Relaxed surfaces of UTh2Y2O10 (R-3m)

Miller indices refer to the conventional cell with roughly a = 3.9 Å, c = 46.5 Å. A slab's termination, or an adsorbate's site, needn't be the most stable one. Unless it was free, the lattice is the bulk crystal's, which may come from another functional.

A (0001) slab with H added as an adsorbate (HO30Th6U3Y6, net moment 1 μB), relaxed in r2SCAN with the first 33 atoms held:
46
Lattice="0 6.7408 0 -5.8377 3.3704 0 0 0 29.494" pbc="T T F"
O 0 0 6.619
O -1.946 3.37 6.619
O -3.892 6.741 6.619
Th -1.946 1.123 7.417
Th -3.892 4.494 7.417
Th 0 4.494 7.417
O -3.892 2.247 8.232
O 0 2.247 8.232
O -1.946 5.617 8.232
O -1.946 1.123 9.854
O -3.892 4.494 9.854
O 0 4.494 9.854
Y -3.892 2.247 10.433
Y 0 2.247 10.433
Y -1.946 5.617 10.433
O 0 0 11.548
O -1.946 3.37 11.548
O -3.892 6.741 11.548
O -3.892 2.247 12.944
O 0 2.247 12.944
O -1.946 5.617 12.944
U 0 0 13.497
U -1.946 3.37 13.497
U -3.892 6.741 13.497
O -1.946 1.123 14.05
O -3.892 4.494 14.05
O 0 4.494 14.05
O 0 0 15.446
O -1.946 3.37 15.446
O -3.892 6.741 15.446
Y -1.946 1.123 16.561
Y -3.892 4.494 16.561
Y 0 4.494 16.561
O -3.839 2.217 17.309
O 0 2.308 17.309
O -1.998 5.587 17.309
O -1.86 1.074 18.903
O -3.978 4.444 18.903
O 0 4.593 18.903
Th -3.807 2.198 19.588
Th 0 2.345 19.588
Th -2.031 5.568 19.588
O -1.946 3.37 20.444
O -3.892 6.741 20.444
O 0 0 20.834
H -0.001 6.74 21.797

A (0001) slab with CH3 added as an adsorbate (CH3O30Th6U3Y6, net moment 1 μB), relaxed in r2SCAN with the first 33 atoms held:
49
Lattice="0 6.7408 0 -5.8377 3.3704 0 0 0 29.494" pbc="T T F"
O 0 0 6.619
O -1.946 3.37 6.619
O -3.892 6.741 6.619
Th -1.946 1.123 7.417
Th -3.892 4.494 7.417
Th 0 4.494 7.417
O -3.892 2.247 8.232
O 0 2.247 8.232
O -1.946 5.617 8.232
O -1.946 1.123 9.854
O -3.892 4.494 9.854
O 0 4.494 9.854
Y -3.892 2.247 10.433
Y 0 2.247 10.433
Y -1.946 5.617 10.433
O 0 0 11.548
O -1.946 3.37 11.548
O -3.892 6.741 11.548
O -3.892 2.247 12.944
O 0 2.247 12.944
O -1.946 5.617 12.944
U 0 0 13.497
U -1.946 3.37 13.497
U -3.892 6.741 13.497
O -1.946 1.123 14.05
O -3.892 4.494 14.05
O 0 4.494 14.05
O 0 0 15.446
O -1.946 3.37 15.446
O -3.892 6.741 15.446
Y -1.946 1.123 16.561
Y -3.892 4.494 16.561
Y 0 4.494 16.561
O -3.841 2.218 17.317
O 0 2.306 17.317
O -1.997 5.588 17.316
O -1.865 1.077 18.906
O -3.972 4.448 18.906
O 0 4.587 18.906
Th -3.81 2.2 19.589
Th 0 2.341 19.589
Th -2.027 5.57 19.589
O -1.946 3.37 20.456
O -3.892 6.741 20.457
O 0 0 20.813
C -5.815 3.393 22.225
H -5.698 4.414 22.617
H -4.984 9.54 22.631
H -0.902 6.358 22.657
